Relaxed structures from a DFT study of Ru(acac)3 adsorbed on bare W(110)

They can include metastable forms and reference structures, such as a clean host or a free molecule. Learned potentials proposed many of the starting structures, and made any amorphous part.

A slab (C15H21O6RuW84), relaxed in r2SCAN+rVV10 with the first 42 atoms held:
127
Lattice="12.9382 0 0 -5.9863 11.47 0 0 0 31" pbc="T T F"
W 3.862 0.273 5
W 11.586 0.819 5
W 6.373 1.365 5
W 1.159 1.912 5
W 8.883 2.458 5
W 3.669 3.004 5
W -1.545 3.55 5
W 6.179 4.096 5
W 0.966 4.643 5
W 8.69 5.189 5
W 3.476 5.735 5
W -1.738 6.281 5
W 5.986 6.827 5
W 0.772 7.374 5
W 8.497 7.92 5
W 3.283 8.466 5
W -1.931 9.012 5
W 5.793 9.558 5
W 0.579 10.104 5
W -4.635 10.651 5
W 3.09 11.197 5
W 0 0 7.235
W 7.724 0.546 7.235
W 2.51 1.092 7.235
W 10.235 1.639 7.235
W 5.021 2.185 7.235
W -0.193 2.731 7.235
W 7.531 3.277 7.235
W 2.317 3.823 7.235
W 10.042 4.37 7.235
W 4.828 4.916 7.235
W -0.386 5.462 7.235
W 7.338 6.008 7.235
W 2.124 6.554 7.235
W -3.09 7.101 7.235
W 4.635 7.647 7.235
W -0.579 8.193 7.235
W 7.145 8.739 7.235
W 1.931 9.285 7.235
W -3.283 9.832 7.235
W 4.441 10.378 7.235
W -0.772 10.924 7.235
W 1.17 1.893 9.444
W 3.652 3.022 9.434
W -4.617 10.637 9.441
W 3.852 0.286 9.46
W 11.603 0.827 9.494
W 6.363 1.376 9.473
W 8.87 2.469 9.481
W -1.561 3.546 9.496
W 6.167 4.092 9.488
W 0.963 4.641 9.473
W 8.679 5.172 9.495
W 3.484 5.75 9.47
W -1.743 6.278 9.484
W 5.991 6.828 9.469
W 0.775 7.377 9.47
W 8.501 7.912 9.474
W 3.285 8.478 9.486
W -1.92 9.025 9.482
W 5.811 9.561 9.481
W 0.571 10.109 9.473
W 3.116 11.193 9.456
W 7.736 0.511 11.574
W 2.506 1.101 11.572
W 2.328 3.846 11.598
W 4.824 4.962 11.624
W -0.341 5.541 11.627
W 7.33 5.985 11.633
W 2.134 6.58 11.644
W -3.081 7.086 11.637
W 4.656 7.67 11.645
W -0.581 8.203 11.649
W 7.151 8.71 11.631
W 1.926 9.264 11.63
W -3.297 9.843 11.61
W 10.177 1.617 11.686
W 4.963 2.204 11.681
W -0.081 2.724 11.721
W 10.079 4.417 11.7
W 4.428 10.372 11.689
W 6.949 11.446 11.704
W 7.496 3.273 11.825
W -0.825 10.941 11.758
O 11.077 2.944 12.991
O 10.402 0.282 13.388
O 1.494 11.333 13.514
C 11.793 0.093 13.703
C -0.298 1.301 13.716
C 5.277 0.947 13.803
Ru 8.52 1.618 13.847
C 5.58 2.387 13.789
C -0.675 2.718 13.754
O 6.931 2.82 13.768
C 0.103 11.204 13.792
H 4.333 0.762 14.306
H 0.613 1.146 14.29
O 9.271 3.443 14.508
H 4.956 4.278 14.595
H -0.654 4.655 14.629
H 0.351 9.254 14.646
H 5.43 9.685 14.664
H 3.768 2.982 14.792
C 4.834 3.212 14.813
C -0.474 3.616 14.922
C -0.135 10.202 14.893
C 5.957 10.621 14.865
H -1.202 10.015 15.014
H 7.011 10.388 15.028
H 8.401 5.945 15.106
H -2.806 5.722 15.202
H 0.561 3.541 15.258
C 8.97 3.976 15.625
C 9.192 5.458 15.688
O 8.198 1.118 15.845
H 5.231 3.022 15.819
H -1.141 3.358 15.753
H 0.283 10.575 15.835
H 5.543 11.071 15.777
C 8.476 3.302 16.748
H 9.171 5.84 16.707
C 8.178 1.937 16.818
H 8.342 3.885 17.649
H 6.781 0.897 18.042
C 7.779 1.333 18.135
H 8.461 0.516 18.376
H 7.783 2.059 18.945

A slab (C15H21O6RuW84), relaxed in r2SCAN+rVV10 with the first 42 atoms held:
127
Lattice="12.9382 0 0 -5.9863 11.47 0 0 0 31" pbc="T T F"
W 3.862 0.273 5
W 11.586 0.819 5
W 6.373 1.365 5
W 1.159 1.912 5
W 8.883 2.458 5
W 3.669 3.004 5
W -1.545 3.55 5
W 6.179 4.096 5
W 0.966 4.643 5
W 8.69 5.189 5
W 3.476 5.735 5
W -1.738 6.281 5
W 5.986 6.827 5
W 0.772 7.374 5
W 8.497 7.92 5
W 3.283 8.466 5
W -1.931 9.012 5
W 5.793 9.558 5
W 0.579 10.104 5
W -4.635 10.651 5
W 3.09 11.197 5
W 0 0 7.235
W 7.724 0.546 7.235
W 2.51 1.092 7.235
W 10.235 1.639 7.235
W 5.021 2.185 7.235
W -0.193 2.731 7.235
W 7.531 3.277 7.235
W 2.317 3.823 7.235
W 10.042 4.37 7.235
W 4.828 4.916 7.235
W -0.386 5.462 7.235
W 7.338 6.008 7.235
W 2.124 6.554 7.235
W -3.09 7.101 7.235
W 4.635 7.647 7.235
W -0.579 8.193 7.235
W 7.145 8.739 7.235
W 1.931 9.285 7.235
W -3.283 9.832 7.235
W 4.441 10.378 7.235
W -0.772 10.924 7.235
W -1.72 6.268 9.441
W -1.92 8.993 9.444
W 0.562 10.123 9.434
W 3.86 0.271 9.473
W 11.575 0.802 9.495
W 6.38 1.381 9.47
W 1.154 1.908 9.484
W 8.888 2.459 9.469
W 3.671 3.008 9.47
W -1.54 3.543 9.474
W 6.182 4.109 9.486
W 0.976 4.655 9.482
W 8.708 5.191 9.481
W 3.468 5.739 9.473
W 6.013 6.823 9.457
W 0.763 7.386 9.46
W 8.513 7.928 9.494
W 3.273 8.477 9.473
W 5.78 9.569 9.481
W -4.651 10.646 9.496
W 3.078 11.193 9.488
W 7.72 0.592 11.624
W 2.556 1.171 11.627
W 10.227 1.616 11.633
W 5.03 2.21 11.644
W -0.185 2.717 11.637
W 7.552 3.3 11.645
W 2.316 3.834 11.649
W 10.047 4.341 11.631
W 4.823 4.894 11.63
W -0.4 5.474 11.61
W 4.646 7.612 11.574
W -0.584 8.202 11.572
W -0.763 10.947 11.598
W 0.038 0.048 11.701
W 7.324 6.003 11.69
W -3.093 7.077 11.703
W 7.088 8.718 11.686
W 1.873 9.305 11.68
W -3.171 9.824 11.722
W 2.072 6.571 11.758
W 4.405 10.374 11.824
O -4.952 10.044 12.991
O 7.311 7.383 13.389
O 4.39 6.967 13.515
C 8.701 7.193 13.703
C -3.388 8.4 13.715
C 2.999 6.837 13.792
C 2.187 8.049 13.803
Ru 5.428 8.723 13.847
C 2.489 9.49 13.789
C -3.765 9.818 13.754
O 3.84 9.924 13.767
H 1.242 7.865 14.306
H -2.478 8.245 14.289
O 6.18 10.549 14.505
H 2.243 0.285 14.631
H 3.247 4.887 14.646
H 1.864 11.381 14.592
H 8.325 5.315 14.664
H 0.677 10.086 14.791
C 1.743 10.316 14.812
C 2.761 5.834 14.892
C 8.852 6.251 14.865
C -3.565 10.716 14.923
H 1.693 5.646 15.013
H -3.033 6.018 15.027
H 11.307 1.589 15.08
H 0.097 1.355 15.203
H -2.532 10.638 15.262
C 5.87 11.089 15.617
C 12.086 1.099 15.676
H 3.177 6.207 15.836
H 8.439 6.701 15.777
O 5.091 8.233 15.845
H 2.14 10.127 15.818
H -4.235 10.458 15.752
H 12.053 1.487 16.693
C 5.358 10.424 16.737
C 5.054 9.06 16.811
H 5.212 11.013 17.631
H 3.619 8.052 18.017
C 4.623 8.469 18.124
H 5.285 7.64 18.379
H 4.627 9.199 18.931

A slab (C15H21O6RuW84, net moment 1 μB), relaxed in r2SCAN+rVV10 with the first 42 atoms held:
127
Lattice="12.9382 0 0 -5.9863 11.47 0 0 0 31" pbc="T T F"
W 3.862 0.273 5
W 11.586 0.819 5
W 6.373 1.365 5
W 1.159 1.912 5
W 8.883 2.458 5
W 3.669 3.004 5
W -1.545 3.55 5
W 6.179 4.096 5
W 0.966 4.643 5
W 8.69 5.189 5
W 3.476 5.735 5
W -1.738 6.281 5
W 5.986 6.827 5
W 0.772 7.374 5
W 8.497 7.92 5
W 3.283 8.466 5
W -1.931 9.012 5
W 5.793 9.558 5
W 0.579 10.104 5
W -4.635 10.651 5
W 3.09 11.197 5
W 0 0 7.235
W 7.724 0.546 7.235
W 2.51 1.092 7.235
W 10.235 1.639 7.235
W 5.021 2.185 7.235
W -0.193 2.731 7.235
W 7.531 3.277 7.235
W 2.317 3.823 7.235
W 10.042 4.37 7.235
W 4.828 4.916 7.235
W -0.386 5.462 7.235
W 7.338 6.008 7.235
W 2.124 6.554 7.235
W -3.09 7.101 7.235
W 4.635 7.647 7.235
W -0.579 8.193 7.235
W 7.145 8.739 7.235
W 1.931 9.285 7.235
W -3.283 9.832 7.235
W 4.441 10.378 7.235
W -0.772 10.924 7.235
W 3.841 0.287 9.443
W 6.2 4.1 9.44
W 6.016 6.816 9.444
W -4.642 10.671 9.442
W 11.578 0.812 9.465
W 6.367 1.359 9.47
W 1.153 1.921 9.461
W 8.879 2.449 9.463
W 3.685 3.03 9.476
W -1.545 3.552 9.469
W 0.982 4.651 9.481
W 8.7 5.191 9.46
W 3.506 5.743 9.486
W -1.731 6.296 9.492
W 0.767 7.369 9.495
W 8.516 7.945 9.473
W 3.286 8.463 9.507
W -1.924 9.028 9.509
W 5.79 9.553 9.474
W 0.574 10.092 9.52
W 3.082 11.189 9.486
W 7.751 0.595 11.646
W 2.514 1.133 11.587
W 10.242 1.627 11.632
W 5.026 2.203 11.616
W -0.193 2.711 11.605
W 7.499 3.295 11.608
W 9.999 4.354 11.607
W 7.36 6.039 11.589
W 7.143 8.755 11.62
W -5.976 11.464 11.613
W 2.267 3.804 11.657
W 4.882 4.952 11.731
W 2.082 6.567 11.656
W -3.09 7.067 11.65
W 4.746 7.676 11.723
W 1.976 9.367 11.735
W -3.3 9.896 11.727
W 4.458 10.412 11.654
W -0.824 11.042 11.712
W -0.442 5.405 11.757
W -0.554 8.123 11.773
O 2.52 5.092 13.284
O 2.457 7.818 13.321
O -2.09 7.943 13.272
O 0.304 9.299 13.271
C 3.891 5.071 13.695
C 3.84 7.744 13.729
C -2.755 9.133 13.711
C -0.411 10.434 13.745
C 4.474 6.42 13.755
Ru 0.676 6.692 13.763
C -1.872 10.306 13.761
O -0.851 5.411 13.934
H 9.553 4.736 14.148
H 10.563 3.292 14.318
H 5.395 6.451 14.33
H -2.318 11.133 14.307
H 3.803 9.709 14.586
H 1.327 11.383 14.552
H 3.722 3.171 14.658
H 8.596 8.061 14.655
C 10.268 4.223 14.818
C 4.085 4.176 14.887
C 4.121 8.697 14.856
C -3.635 8.859 14.897
C 0.3 11.145 14.853
C -1.485 5.09 15.016
H 5.778 0.609 15.091
H 5.145 4.109 15.138
H 5.189 8.725 15.071
H -4.206 9.753 15.154
H 9.755 3.989 15.749
H 3.536 4.564 15.755
O 0.843 6.832 15.825
H 3.578 8.39 15.759
H -3.037 8.553 15.765
H 0.342 10.517 15.753
C -1.099 5.517 16.285
C 0.013 6.305 16.633
H -1.716 5.168 17.101
C 0.287 6.573 18.086
H 0.367 7.65 18.244
H 1.254 6.14 18.351
H -0.48 6.163 18.74

The free adsorbate (C15H21O6Ru, net moment 1 μB), relaxed in r2SCAN+rVV10:
43
C15H21O6Ru
Ru -0.664 0.124 -1.177
C 0.73 3.977 -0.159
C 0.226 2.579 -0.015
O -0.19 2.039 -1.09
C 0.256 1.953 1.244
C -0.112 0.65 1.55
C -0.009 0.145 2.959
O -0.539 -0.25 0.732
H 0.736 4.511 0.789
H 0.133 4.515 -0.894
H 1.755 3.907 -0.534
H 0.623 2.552 2.066
H 0.757 -0.633 3.004
H -0.953 -0.31 3.26
H 0.251 0.94 3.653
C -4.839 0.56 -0.385
C -3.543 -0.127 -0.695
O -2.581 0.661 -0.994
C -3.465 -1.521 -0.683
C -2.357 -2.272 -1.096
C -2.457 -3.765 -1.202
O -1.231 -1.786 -1.444
H -5.622 -0.143 -0.113
H -4.685 1.271 0.428
H -5.16 1.136 -1.255
H -4.362 -2.065 -0.424
H -1.681 -4.223 -0.586
H -2.265 -4.068 -2.233
H -3.431 -4.136 -0.895
C 1.669 -2.419 -0.53
C 2.048 -0.982 -0.733
O 1.236 -0.251 -1.455
C 3.217 -0.484 -0.224
C 3.664 0.894 -0.294
C 5.066 1.14 0.238
O 3.003 1.829 -0.732
H 0.76 -2.469 0.074
H 2.462 -2.976 -0.036
H 1.432 -2.88 -1.49
H 3.877 -1.19 0.266
H 5.797 0.596 -0.365
H 5.289 2.203 0.207
H 5.161 0.77 1.262

A slab (C15H21O6RuW84), relaxed in rev-vdW-DF2 with the first 42 atoms held:
127
Lattice="12.9809 0 0 -6.0061 11.5079 0 0 0 31.1023" pbc="T T F"
W 3.875 0.274 5.016
W 11.624 0.822 5.016
W 6.394 1.369 5.016
W 1.163 1.918 5.016
W 8.912 2.466 5.016
W 3.681 3.014 5.016
W -1.55 3.562 5.016
W 6.199 4.109 5.016
W 0.969 4.658 5.016
W 8.719 5.206 5.016
W 3.487 5.754 5.016
W -1.744 6.302 5.016
W 6.006 6.849 5.016
W 0.774 7.398 5.016
W 8.525 7.946 5.016
W 3.294 8.494 5.016
W -1.937 9.042 5.016
W 5.812 9.589 5.016
W 0.581 10.137 5.016
W -4.65 10.686 5.016
W 3.1 11.234 5.016
W 0 0 7.259
W 7.75 0.548 7.259
W 2.518 1.096 7.259
W 10.269 1.644 7.259
W 5.038 2.192 7.259
W -0.194 2.74 7.259
W 7.556 3.288 7.259
W 2.325 3.836 7.259
W 10.075 4.384 7.259
W 4.844 4.932 7.259
W -0.387 5.48 7.259
W 7.362 6.028 7.259
W 2.131 6.576 7.259
W -3.1 7.124 7.259
W 4.65 7.672 7.259
W -0.581 8.22 7.259
W 7.169 8.768 7.259
W 1.937 9.316 7.259
W -3.294 9.864 7.259
W 4.456 10.412 7.259
W -0.775 10.96 7.259
W 3.873 0.271 9.501
W 11.614 0.805 9.524
W 6.401 1.385 9.499
W 1.157 1.916 9.51
W 8.917 2.467 9.499
W 3.684 3.016 9.497
W -1.546 3.555 9.504
W 6.203 4.122 9.513
W 0.98 4.672 9.511
W 8.736 5.21 9.512
W 3.48 5.761 9.503
W -1.726 6.289 9.471
W 6.033 6.849 9.485
W 0.765 7.411 9.49
W 8.54 7.956 9.524
W 3.285 8.506 9.503
W -1.927 9.023 9.475
W 5.797 9.6 9.512
W 0.565 10.155 9.464
W -4.666 10.68 9.526
W 3.09 11.229 9.518
W -0.402 5.491 11.65
W 4.66 7.635 11.618
W -0.588 8.227 11.611
W -0.762 10.983 11.635
W 0.044 0.054 11.729
W 7.746 0.592 11.657
W 2.567 1.177 11.658
W 10.263 1.621 11.67
W 5.049 2.214 11.681
W -0.181 2.732 11.671
W 7.58 3.308 11.681
W 2.327 3.848 11.682
W 10.083 4.359 11.666
W 4.84 4.902 11.661
W 7.335 6.015 11.713
W -3.111 7.103 11.741
W 7.117 8.749 11.729
W 1.881 9.334 11.712
W 2.076 6.586 11.787
W -3.178 9.866 11.753
W 4.427 10.411 11.858
O -4.966 10.087 13.043
O 7.353 7.404 13.426
O 4.388 6.986 13.562
C 2.99 6.86 13.838
C 8.753 7.229 13.754
C 2.178 8.076 13.847
C -3.388 8.442 13.77
C 2.49 9.515 13.837
C -3.769 9.86 13.801
O 3.847 9.95 13.807
Ru 5.442 8.738 13.905
H 1.222 7.893 14.347
H -2.466 8.292 14.345
O 6.197 10.549 14.585
H 1.862 11.423 14.632
H 2.282 0.309 14.668
H 3.233 4.895 14.692
H 8.389 5.33 14.704
H 0.668 10.118 14.84
C 2.746 5.852 14.939
C 8.902 6.28 14.916
C 1.743 10.351 14.858
C -3.544 10.77 14.963
H 1.669 5.665 15.059
H -3.016 6.061 15.096
H 11.354 1.556 15.235
H 0.118 1.316 15.31
H -2.496 10.691 15.286
C 5.913 11.071 15.723
C 12.153 1.048 15.802
H 8.466 6.722 15.832
H -4.201 10.516 15.814
H 3.164 6.224 15.892
O 5.115 8.206 15.902
H 2.142 10.166 15.873
H 12.148 1.416 16.835
C 5.425 10.38 16.845
C 5.113 9.013 16.898
H 5.306 10.954 17.763
H 3.705 7.964 18.125
C 4.718 8.386 18.212
H 5.396 7.55 18.434
H 4.742 9.104 19.04

A slab (C15H21O6RuW84), relaxed in vdW-DF2 with the first 42 atoms held:
127
Lattice="13.2824 0 0 -6.1456 11.7751 0 0 0 31.8246" pbc="T T F"
W 3.965 0.28 5.133
W 11.894 0.841 5.133
W 6.543 1.401 5.133
W 1.19 1.963 5.133
W 9.119 2.523 5.133
W 3.767 3.084 5.133
W -1.586 3.644 5.133
W 6.343 4.205 5.133
W 0.992 4.766 5.133
W 8.921 5.327 5.133
W 3.568 5.888 5.133
W -1.784 6.448 5.133
W 6.145 7.009 5.133
W 0.792 7.57 5.133
W 8.723 8.131 5.133
W 3.37 8.691 5.133
W -1.982 9.252 5.133
W 5.947 9.812 5.133
W 0.594 10.373 5.133
W -4.758 10.934 5.133
W 3.172 11.495 5.133
W 0 0 7.427
W 7.929 0.56 7.427
W 2.577 1.121 7.427
W 10.507 1.683 7.427
W 5.155 2.243 7.427
W -0.198 2.804 7.427
W 7.731 3.364 7.427
W 2.379 3.925 7.427
W 10.309 4.486 7.427
W 4.956 5.047 7.427
W -0.396 5.607 7.427
W 7.533 6.168 7.427
W 2.181 6.728 7.427
W -3.172 7.29 7.427
W 4.758 7.85 7.427
W -0.594 8.411 7.427
W 7.335 8.972 7.427
W 1.982 9.532 7.427
W -3.37 10.094 7.427
W 4.559 10.654 7.427
W -0.792 11.215 7.427
W 3.96 0.278 9.721
W 11.884 0.822 9.748
W 6.549 1.415 9.717
W 1.183 1.962 9.729
W 9.126 2.526 9.718
W 3.769 3.086 9.711
W -1.581 3.639 9.727
W 6.348 4.215 9.726
W 1.004 4.782 9.732
W 8.939 5.337 9.74
W 3.561 5.898 9.726
W -1.766 6.438 9.694
W 6.173 7.012 9.71
W 0.788 7.585 9.721
W 3.366 8.704 9.746
W -1.976 9.235 9.706
W 5.932 9.819 9.744
W 0.58 10.388 9.688
W 3.164 11.487 9.743
W 8.737 8.143 9.764
W -4.777 10.928 9.754
W 7.923 0.609 11.92
W 2.627 1.214 11.923
W 10.498 1.658 11.942
W 5.171 2.26 11.95
W -0.185 2.798 11.943
W 7.763 3.383 11.95
W 2.385 3.941 11.949
W 10.322 4.465 11.938
W 4.964 5.001 11.913
W -0.405 5.623 11.925
W 4.773 7.802 11.913
W -0.606 8.416 11.89
W -0.783 11.239 11.905
W 0.038 0.064 11.995
W 7.497 6.135 11.972
W -3.149 7.263 12.033
W 7.265 8.945 12.024
W 1.898 9.567 12.002
W -3.244 10.119 12.03
W 2.118 6.723 12.063
W 4.526 10.673 12.137
O -5.091 10.318 13.371
O 7.644 7.537 13.723
O 4.426 7.216 13.908
C 9.048 7.448 14.13
C -3.895 10.088 14.149
O 3.901 10.182 14.114
C 3.018 7.095 14.217
C 2.531 9.726 14.233
C 2.242 8.311 14.342
C -3.516 8.7 14.283
Ru 5.547 8.967 14.293
H 1.275 8.129 14.801
H -2.591 8.594 14.843
H 2.352 0.338 14.888
H 1.908 11.681 14.946
H 3.261 5.089 15.003
H 8.796 5.469 14.979
O 6.349 10.805 15.057
C 1.805 10.631 15.232
C -3.621 11.093 15.243
C 2.797 6.033 15.296
C 9.208 6.439 15.263
H 0.741 10.392 15.272
H 1.73 5.857 15.451
H -3.018 6.303 15.507
H -2.577 11.019 15.554
H 11.74 1.554 15.743
H 0.179 1.264 15.926
H -4.262 10.909 16.114
H 3.249 6.365 16.238
H 8.681 6.794 16.159
H 2.239 10.507 16.233
C 6.073 11.298 16.215
C 12.483 1.016 16.341
O 5.211 8.421 16.356
C 5.568 10.589 17.325
H 12.424 1.359 17.373
C 5.224 9.223 17.362
H 5.458 11.145 18.245
H 3.806 8.164 18.581
C 4.808 8.59 18.682
H 5.486 7.766 18.916
H 4.815 9.304 19.505

A slab (C15H21O6RuW84), relaxed in rev-vdW-DF2 with the first 42 atoms held:
127
Lattice="12.9809 0 0 -6.0061 11.5079 0 0 0 31.1023" pbc="T T F"
W 3.875 0.274 5.016
W 11.624 0.822 5.016
W 6.394 1.369 5.016
W 1.163 1.918 5.016
W 8.912 2.466 5.016
W 3.681 3.014 5.016
W -1.55 3.562 5.016
W 6.199 4.109 5.016
W 0.969 4.658 5.016
W 8.719 5.206 5.016
W 3.487 5.754 5.016
W -1.744 6.302 5.016
W 6.006 6.849 5.016
W 0.774 7.398 5.016
W 8.525 7.946 5.016
W 3.294 8.494 5.016
W -1.937 9.042 5.016
W 5.812 9.589 5.016
W 0.581 10.137 5.016
W -4.65 10.686 5.016
W 3.1 11.234 5.016
W 0 0 7.259
W 7.75 0.548 7.259
W 2.518 1.096 7.259
W 10.269 1.644 7.259
W 5.038 2.192 7.259
W -0.194 2.74 7.259
W 7.556 3.288 7.259
W 2.325 3.836 7.259
W 10.075 4.384 7.259
W 4.844 4.932 7.259
W -0.387 5.48 7.259
W 7.362 6.028 7.259
W 2.131 6.576 7.259
W -3.1 7.124 7.259
W 4.65 7.672 7.259
W -0.581 8.22 7.259
W 7.169 8.768 7.259
W 1.937 9.316 7.259
W -3.294 9.864 7.259
W 4.456 10.412 7.259
W -0.775 10.96 7.259
W 3.859 0.284 9.472
W 11.621 0.819 9.494
W 6.387 1.364 9.498
W 1.16 1.922 9.487
W 8.909 2.46 9.489
W 3.698 3.04 9.508
W -1.548 3.567 9.5
W 6.218 4.115 9.471
W 0.984 4.669 9.513
W 8.726 5.209 9.486
W 3.508 5.767 9.513
W -1.732 6.32 9.523
W 6.03 6.84 9.473
W 0.766 7.391 9.543
W 8.543 7.971 9.503
W 3.292 8.49 9.534
W -1.928 9.057 9.532
W 5.807 9.584 9.502
W 0.579 10.123 9.544
W -4.656 10.702 9.473
W 3.094 11.23 9.509
W 2.524 1.123 11.624
W -0.188 2.706 11.647
W 7.531 3.31 11.649
W 10.019 4.364 11.637
W 7.374 6.054 11.626
W 7.793 0.611 11.667
W 10.284 1.636 11.673
W 5.05 2.215 11.652
W 2.289 3.783 11.676
W 2.072 6.569 11.722
W -3.118 7.088 11.673
W 7.164 8.786 11.655
W 1.997 9.406 11.747
W 4.474 10.456 11.683
W -5.997 11.5 11.651
W 4.915 4.981 11.769
W -0.451 5.407 11.819
W 4.746 7.719 11.759
W -3.31 9.937 11.755
W -0.815 11.081 11.753
W -0.57 8.151 11.857
O 2.7 5.061 13.261
O -2.193 8.066 13.288
O 0.252 9.468 13.25
O 2.414 7.84 13.372
Ru 0.583 6.748 13.747
C 4.044 5.115 13.762
C 4.509 6.509 13.844
C 3.808 7.794 13.79
C -2.827 9.257 13.779
C -1.929 10.416 13.836
C -0.471 10.556 13.821
O -0.915 5.456 13.976
H 9.543 4.608 14.195
H 5.442 6.606 14.409
H -2.382 11.258 14.371
H 10.658 3.25 14.491
H 7.295 0.009 14.591
H 3.726 9.801 14.577
H 3.949 3.189 14.704
H 8.522 8.192 14.681
C 10.292 4.201 14.914
C 4.069 8.799 14.884
C 0.269 11.252 14.923
C 4.239 4.22 14.958
C -3.728 8.972 14.951
C -1.569 5.169 15.071
H 5.144 8.86 15.101
H 5.757 0.672 15.201
H -4.282 9.88 15.229
H 5.297 4.216 15.259
H 3.625 4.565 15.811
O 0.639 7.095 15.779
H 3.528 8.509 15.804
H -3.143 8.626 15.823
H 0.35 10.6 15.813
H 9.776 4.006 15.863
C -1.245 5.718 16.315
C -0.193 6.601 16.624
H -1.868 5.391 17.147
C 0.015 7.037 18.051
H -0.062 8.134 18.112
H 1.034 6.77 18.37
H -0.709 6.586 18.739

A slab (C15H21O6RuW84), relaxed in vdW-DF2 with the first 42 atoms held:
127
Lattice="13.2824 0 0 -6.1456 11.7751 0 0 0 31.8246" pbc="T T F"
W 3.965 0.28 5.133
W 11.894 0.841 5.133
W 6.543 1.401 5.133
W 1.19 1.963 5.133
W 9.119 2.523 5.133
W 3.767 3.084 5.133
W -1.586 3.644 5.133
W 6.343 4.205 5.133
W 0.992 4.766 5.133
W 8.921 5.327 5.133
W 3.568 5.888 5.133
W -1.784 6.448 5.133
W 6.145 7.009 5.133
W 0.792 7.57 5.133
W 8.723 8.131 5.133
W 3.37 8.691 5.133
W -1.982 9.252 5.133
W 5.947 9.812 5.133
W 0.594 10.373 5.133
W -4.758 10.934 5.133
W 3.172 11.495 5.133
W 0 0 7.427
W 7.929 0.56 7.427
W 2.577 1.121 7.427
W 10.507 1.683 7.427
W 5.155 2.243 7.427
W -0.198 2.804 7.427
W 7.731 3.364 7.427
W 2.379 3.925 7.427
W 10.309 4.486 7.427
W 4.956 5.047 7.427
W -0.396 5.607 7.427
W 7.533 6.168 7.427
W 2.181 6.728 7.427
W -3.172 7.29 7.427
W 4.758 7.85 7.427
W -0.594 8.411 7.427
W 7.335 8.972 7.427
W 1.982 9.532 7.427
W -3.37 10.094 7.427
W 4.559 10.654 7.427
W -0.792 11.215 7.427
W 3.949 0.287 9.7
W 11.892 0.843 9.715
W 6.539 1.396 9.715
W 1.187 1.967 9.706
W 9.12 2.52 9.71
W 3.78 3.112 9.73
W -1.582 3.651 9.72
W 6.366 4.208 9.69
W 1.003 4.778 9.744
W 8.928 5.333 9.706
W 3.587 5.901 9.745
W -1.772 6.47 9.747
W 6.161 7 9.708
W 8.743 8.155 9.729
W 5.94 9.807 9.72
W -4.768 10.95 9.695
W 3.166 11.491 9.728
W 0.786 7.565 9.772
W 3.37 8.686 9.768
W -1.974 9.268 9.764
W 0.589 10.361 9.778
W 7.975 0.624 11.932
W 2.574 1.143 11.895
W 10.523 1.686 11.948
W 5.174 2.26 11.913
W -0.185 2.767 11.918
W 7.719 3.389 11.921
W 2.354 3.851 11.949
W 10.26 4.475 11.9
W 7.548 6.187 11.903
W -3.197 7.246 11.949
W 7.326 8.991 11.921
W 4.574 10.704 11.945
W -6.137 11.772 11.924
W 5.059 5.083 12.041
W 2.11 6.716 12.007
W 4.863 7.927 12.041
W 2.044 9.638 12.029
W -3.399 10.183 12.041
W -0.827 11.365 12.032
W -0.449 5.535 12.081
W -0.576 8.328 12.133
O 2.857 5.175 13.53
O -2.252 8.281 13.578
O 0.288 9.614 13.613
O 2.492 8 13.698
C 4.2 5.308 14.096
Ru 0.589 6.878 14.099
C -2.834 9.509 14.117
C 3.857 7.952 14.207
C -0.443 10.709 14.18
C 4.549 6.711 14.338
C -1.867 10.585 14.323
O -0.952 5.553 14.424
H 9.88 4.579 14.897
H 5.477 6.819 14.891
H 3.787 10.015 14.879
H -2.292 11.422 14.869
H 1.338 11.745 14.853
H 4.193 3.33 14.976
H 11.043 3.266 15.046
H 8.743 8.489 14.972
C 4.094 9.035 15.25
C 0.351 11.465 15.231
C 4.402 4.359 15.275
C -3.776 9.208 15.277
H 5.973 0.601 15.526
C 10.697 4.191 15.517
H 5.15 9.086 15.519
H 5.436 4.41 15.623
C -1.46 5.195 15.579
H -4.277 10.122 15.602
H 3.735 4.629 16.104
H -3.217 8.789 16.126
H 3.507 8.806 16.149
H 0.491 10.831 16.117
O 0.801 7.126 16.194
H 10.309 3.965 16.509
C -1.017 5.681 16.819
C 0.05 6.57 17.082
H -1.545 5.301 17.682
C 0.382 6.933 18.52
H 0.298 8.015 18.648
H 1.419 6.663 18.733
H -0.271 6.437 19.237
